Relaxed structures from a DFT study of N in place of O at the 180° domain wall on (010) in polar orthorhombic (Pca21) Hf0.5Zr0.5O2

They can include metastable forms and reference structures, such as a clean host or a free molecule. Learned potentials proposed many of the starting structures, and made any amorphous part.

The defect with the wall at one place (Hf36NO143Zr36, charge -1), relaxed in r2SCAN+rVV10:
216
Lattice="5.1317 5.1459 0 -5.1317 5.1459 0 -0.1267 0.0529 44.6386" pbc="T T T"
O -1.33 3.993 0
O 3.802 3.993 0
O -3.91 6.205 0.014
O 1.222 6.205 0.014
Hf -0.009 2.515 1.185
Zr -2.537 5.229 1.208
Zr 2.595 5.229 1.208
Hf -0.009 7.661 1.185
O 1.747 1.905 2.179
O -0.815 5.945 2.217
O 4.317 5.945 2.218
O 1.748 7.051 2.179
O -0.958 3.413 2.725
O -0.958 8.559 2.725
O -3.524 4.439 2.773
O 1.607 4.438 2.773
Zr -2.674 2.747 3.821
Zr 2.457 2.747 3.821
Hf -0.109 5.025 3.838
Hf -0.109 10.171 3.837
O 1.19 1.223 4.771
O -1.36 1.409 4.776
O 1.19 6.369 4.771
O -1.36 6.555 4.775
O 1.185 3.811 5.166
O -1.363 3.964 5.164
O 3.768 3.964 5.163
O 1.185 8.957 5.166
Hf -0.091 2.439 6.129
Zr -2.657 5.331 6.137
Zr 2.475 5.331 6.137
Hf -0.092 7.585 6.128
O 1.771 1.954 7.067
O -0.784 5.861 7.091
O 4.347 5.861 7.092
O 1.768 7.098 7.068
O -0.808 3.296 7.791
O -3.386 4.518 7.815
O 1.747 4.519 7.816
O -0.809 8.441 7.791
Zr -2.682 2.761 8.787
Zr 2.452 2.761 8.789
Hf -0.115 5.008 8.792
Hf -0.117 10.151 8.794
O 1.168 1.245 9.693
O -1.381 1.38 9.699
O 1.17 6.391 9.7
O -1.378 6.526 9.702
O 1.157 3.823 10.126
O -1.392 3.953 10.123
O 3.739 3.952 10.126
O 1.157 8.966 10.125
Hf -0.119 2.435 11.068
Zr -2.684 5.334 11.083
Zr 2.446 5.336 11.088
Hf -0.115 7.578 11.078
O 1.744 1.954 11.996
O -0.824 5.866 12.046
O 4.313 5.868 12.037
O 1.742 7.096 12.017
O -0.823 3.295 12.724
O -3.407 4.511 12.748
O -0.827 8.444 12.726
O 1.724 4.518 12.758
Zr -2.674 2.765 13.744
Zr 2.438 2.756 13.724
Hf -0.135 5.006 13.748
Hf -0.125 10.158 13.731
O 1.171 1.244 14.633
O -1.378 1.379 14.706
O 1.166 6.384 14.682
O -1.382 6.549 14.695
O -1.427 3.997 15.025
O 3.705 3.995 15.031
O 1.123 8.936 15.047
O 1.127 3.778 15.05
Zr 2.401 5.31 16.044
Hf -0.156 7.612 16.039
Hf -0.128 2.43 16.074
Zr -2.743 5.354 16.074
O -1.134 6.092 17.201
O 1.375 6.848 17.18
N 1.331 1.615 17.253
O 3.873 6.125 17.264
O -0.909 8.66 17.546
O -0.904 3.503 17.564
O -3.458 4.237 17.576
O 1.644 4.326 17.584
Hf -5.026 5.169 18.547
Zr -2.505 2.611 18.581
Hf 0.023 5.12 18.615
Zr -2.555 7.762 18.558
O -1.205 1.531 19.826
O 1.354 6.243 19.773
O -1.206 6.656 19.786
O 1.323 3.634 19.888
O -1.221 4.121 19.906
O 3.949 4.154 19.899
O -3.8 6.24 19.865
O 1.349 8.774 19.897
Zr 2.592 5.164 21.023
Hf -0.005 7.764 21.019
Hf 0.015 2.599 21.057
Zr -2.563 5.152 21.064
O -1.262 3.609 22.328
O -3.849 4.149 22.328
O 1.292 4.152 22.309
O 1.2 6.699 22.338
O -1.263 8.757 22.319
O 1.198 1.549 22.388
O -1.351 6.216 22.368
O 3.778 6.21 22.377
Zr -2.589 2.577 23.532
Hf -5.14 5.186 23.538
Hf -0.003 5.179 23.517
Zr -2.571 7.736 23.537
O 1.22 3.678 24.72
O -1.33 4.12 24.726
O 3.797 4.118 24.729
O 1.22 8.822 24.727
O -1.49 1.494 24.937
O -4.069 6.294 24.931
O 1.069 6.297 24.902
O -1.488 6.641 24.938
Hf -0.137 2.724 25.951
Zr -2.707 5.07 25.963
Zr 2.418 5.074 25.964
Hf -0.137 7.87 25.955
O -1.923 3.298 26.971
O 0.63 4.439 26.993
O -1.924 8.445 26.971
O 0.631 9.581 26.999
O 0.656 1.869 27.608
O -1.9 5.868 27.642
O 3.231 5.866 27.642
O 0.665 7.007 27.599
Hf -0.1 0.187 28.608
Hf -0.1 5.332 28.608
Zr -2.668 7.603 28.596
Zr 2.465 7.603 28.596
O 1.167 3.815 29.579
O -1.382 3.97 29.576
O 3.75 3.97 29.576
O 1.167 8.959 29.58
O -1.401 1.393 29.988
O -3.983 6.392 29.986
O 1.148 6.392 29.983
O -1.4 6.539 29.987
Hf -0.114 2.769 30.898
Zr -2.68 5.021 30.903
Zr 2.451 5.021 30.903
Hf -0.115 7.915 30.898
O -1.982 3.256 31.875
O 0.572 4.487 31.9
O -1.983 8.402 31.875
O 0.572 9.633 31.9
O 0.559 1.921 32.608
O -1.995 5.822 32.633
O 3.136 5.822 32.633
O 0.559 7.067 32.608
Hf -0.126 0.199 33.565
Hf -0.125 5.345 33.565
Zr -2.692 7.588 33.555
Zr 2.44 7.588 33.555
O 1.149 3.828 34.508
O -1.4 3.954 34.505
O 3.731 3.954 34.505
O 1.149 8.974 34.508
O -1.41 1.383 34.939
O -3.992 6.398 34.936
O 1.139 6.398 34.936
O -1.41 6.529 34.938
Hf -0.127 2.771 35.843
Zr -2.693 5.015 35.849
Zr 2.439 5.015 35.849
Hf -0.127 7.917 35.843
O -1.991 3.256 36.816
O 0.563 4.483 36.841
O -1.991 8.402 36.816
O 0.563 9.629 36.841
O 0.542 1.917 37.543
O 0.542 7.063 37.543
O -2.012 5.824 37.568
O 3.119 5.824 37.568
Hf -0.149 0.192 38.508
Hf -0.149 5.338 38.508
Zr -2.716 7.592 38.5
Zr 2.416 7.592 38.5
O 1.122 3.814 39.468
O -1.426 3.966 39.465
O 3.706 3.966 39.465
O 1.122 8.96 39.468
O -1.429 1.407 39.863
O -4.011 6.371 39.859
O 1.121 6.371 39.859
O -1.429 6.553 39.863
Hf -0.131 2.753 40.798
Zr -2.698 5.031 40.815
Zr 2.434 5.031 40.815
Hf -0.131 7.899 40.798
O -1.856 3.333 41.855
O -4.423 4.371 41.901
O 0.709 4.371 41.901
O -1.856 8.479 41.855
O 0.575 1.837 42.419
O 0.575 6.983 42.419
O -1.987 5.868 42.457
O 3.144 5.868 42.457
Zr 2.302 2.546 43.43
Zr 2.302 7.692 43.43
Hf -0.227 5.264 43.452
Hf 4.905 5.264 43.452
O -1.455 1.572 44.621
O 1.09 3.784 44.63
O -1.455 6.718 44.621
O 1.09 8.93 44.63

The defect with the wall at one place (Hf36NO143Zr36, charge -1), relaxed in r2SCAN+rVV10:
216
Lattice="5.1317 5.1459 0 -5.1317 5.1459 0 -0.1267 0.0529 44.6386" pbc="T T T"
O -3.879 6.202 0.018
O 1.252 6.202 0.018
Hf 0.015 2.519 1.196
Zr -2.51 5.225 1.221
Zr 2.622 5.225 1.221
Hf 0.015 7.665 1.196
O -0.8 0.811 2.227
O 1.764 1.898 2.186
O -0.8 5.957 2.227
O 1.764 7.044 2.186
O -0.963 3.431 2.711
O -0.963 8.577 2.711
O -3.529 4.425 2.76
O 1.602 4.425 2.76
Zr -2.658 2.747 3.828
Zr 2.473 2.747 3.828
Hf -0.094 5.028 3.845
Hf -0.093 10.174 3.845
O -1.34 1.414 4.778
O -3.922 6.367 4.772
O 1.21 6.367 4.772
O -1.34 6.56 4.777
O 1.201 3.813 5.165
O -1.347 3.966 5.162
O 3.784 3.966 5.162
O 1.201 8.958 5.164
Hf -0.072 2.441 6.138
Zr -2.637 5.334 6.147
Zr 2.495 5.333 6.147
Hf -0.072 7.588 6.138
O 1.791 1.958 7.067
O -0.763 5.861 7.091
O 4.368 5.861 7.092
O 1.79 7.103 7.067
O -0.795 3.301 7.791
O -3.374 4.52 7.816
O 1.76 4.521 7.818
O -0.796 8.446 7.792
Zr -2.668 2.766 8.796
Zr 2.465 2.765 8.799
Hf -0.102 5.01 8.802
Hf -0.103 10.153 8.803
O 1.185 1.25 9.691
O -1.365 1.381 9.695
O 1.185 6.398 9.696
O -1.363 6.527 9.695
O 1.17 3.832 10.131
O -1.38 3.949 10.126
O 3.752 3.948 10.131
O 1.17 8.975 10.131
Hf -0.099 2.433 11.075
Zr -2.666 5.341 11.091
Zr 2.464 5.344 11.092
Hf -0.098 7.577 11.083
O 1.792 1.973 11.982
O -0.771 5.845 12.012
O 4.362 5.847 12.011
O 1.784 7.112 12.001
O -0.8 3.285 12.736
O -0.805 8.427 12.746
O -3.382 4.522 12.764
O 1.757 4.529 12.771
Zr 2.43 2.766 13.745
Hf -0.134 4.998 13.748
Hf -0.136 10.145 13.74
Zr -2.684 2.779 13.758
O 1.137 1.266 14.565
O 1.145 6.422 14.627
O -1.393 6.511 14.617
O 3.728 6.498 14.634
O -1.397 3.936 15.065
O 1.139 3.858 15.071
O 3.72 3.937 15.083
O 1.133 8.995 15.088
Hf -0.088 2.41 16.03
Zr 2.424 5.346 16.009
Zr -2.702 5.389 16.028
Hf -0.139 7.579 16.001
N 1.767 1.961 16.929
O 1.754 7.119 16.932
O -0.743 5.835 16.951
O 4.289 5.848 16.984
O -0.797 3.288 17.704
O -3.355 4.508 17.741
O 1.786 4.581 17.75
O -0.736 8.421 17.721
Zr 2.462 2.745 18.598
Zr -2.665 2.761 18.64
Hf -0.095 5.005 18.659
Hf -0.08 10.163 18.651
O -1.368 1.387 19.617
O -3.957 6.381 19.647
O 1.176 6.402 19.612
O -1.367 6.518 19.608
O 1.18 3.813 20.026
O -1.363 3.963 20.029
O 3.798 3.99 20.037
O 1.201 8.95 20.038
Hf -0.102 2.447 20.934
Zr -2.665 5.327 20.945
Zr 2.464 5.323 20.931
Hf -0.11 7.598 20.924
O 1.652 1.883 22
O -0.907 5.959 22.027
O 4.214 5.963 22.039
O 1.65 7.028 21.987
O -0.776 3.357 22.6
O -3.35 4.482 22.632
O 1.782 4.482 22.624
O -0.773 8.498 22.602
Zr -2.55 2.7 23.556
Zr 2.584 2.706 23.562
Hf 0.002 5.067 23.576
Hf 0 10.213 23.579
O -1.257 1.476 24.716
O -3.839 6.299 24.705
O 1.295 6.299 24.701
O -1.255 6.62 24.713
O 1.247 3.666 24.861
O -1.302 4.101 24.87
O 3.829 4.102 24.872
O 1.248 8.808 24.862
Hf -0.076 2.579 25.988
Zr -2.649 5.194 25.986
Zr 2.482 5.197 25.988
Hf -0.076 7.725 25.988
O 1.179 1.548 27.268
O -1.305 3.609 27.28
O -3.889 4.158 27.275
O 1.242 4.158 27.275
O -1.374 6.219 27.277
O 3.757 6.219 27.279
O 1.18 6.694 27.265
O -1.305 8.755 27.28
Hf -5.2 5.175 28.482
Hf -0.069 5.175 28.482
Zr -2.632 7.736 28.486
Zr 2.5 7.736 28.487
O 1.163 3.669 29.665
O -1.389 4.116 29.672
O 3.743 4.116 29.673
O 1.163 8.815 29.666
O -4.094 6.293 29.834
O 1.037 6.293 29.833
O -1.515 1.486 29.852
O -1.515 6.632 29.851
Hf -0.181 2.713 30.905
Zr -2.76 5.071 30.918
Zr 2.372 5.071 30.917
Hf -0.182 7.859 30.905
O -1.965 3.292 31.906
O 0.59 4.428 31.932
O -1.965 8.437 31.906
O 0.59 9.574 31.933
O 0.65 1.847 32.527
O 0.65 6.992 32.526
O -1.912 5.87 32.565
O 3.22 5.869 32.565
Zr -2.692 7.597 33.547
Zr 2.44 7.597 33.547
Hf -0.125 0.179 33.559
Hf -0.125 5.325 33.559
O 1.138 3.804 34.514
O -1.411 3.967 34.512
O 3.72 3.967 34.512
O 1.138 8.95 34.514
O -1.419 1.389 34.918
O -4.002 6.384 34.915
O 1.13 6.384 34.915
O -1.419 6.535 34.918
Hf -0.135 2.761 35.85
Zr -2.702 5.016 35.857
Zr 2.43 5.016 35.857
Hf -0.135 7.907 35.85
O -1.99 3.255 36.817
O 0.564 4.476 36.842
O -1.99 8.401 36.817
O 0.564 9.622 36.842
O 0.558 1.906 37.534
O 0.558 7.052 37.534
O -1.997 5.825 37.559
O 3.135 5.825 37.559
Hf -0.141 0.187 38.513
Hf -0.141 5.333 38.513
Zr -2.708 7.59 38.506
Zr 2.424 7.59 38.506
O 1.127 3.809 39.467
O -1.421 3.964 39.464
O 3.711 3.964 39.464
O 1.127 8.955 39.467
O -1.419 1.403 39.86
O -4.001 6.368 39.857
O 1.131 6.368 39.857
O -1.419 6.549 39.86
Hf -0.123 2.749 40.805
Zr -2.69 5.029 40.822
Zr 2.442 5.029 40.822
Hf -0.123 7.895 40.805
O -1.858 3.322 41.846
O -1.858 8.468 41.846
O -4.426 4.379 41.892
O 0.706 4.379 41.892
O 0.594 1.84 42.422
O 0.594 6.986 42.422
O -1.969 5.862 42.459
O 3.163 5.862 42.459
Zr 2.327 2.541 43.441
Zr 2.326 7.687 43.441
Hf -0.203 5.266 43.461
Hf 4.929 5.266 43.461
O -1.423 1.57 44.624
O 1.105 3.781 44.623
O -1.442 4.045 44.633
O 3.69 4.045 44.633
O -1.423 6.716 44.624
O 1.105 8.927 44.623
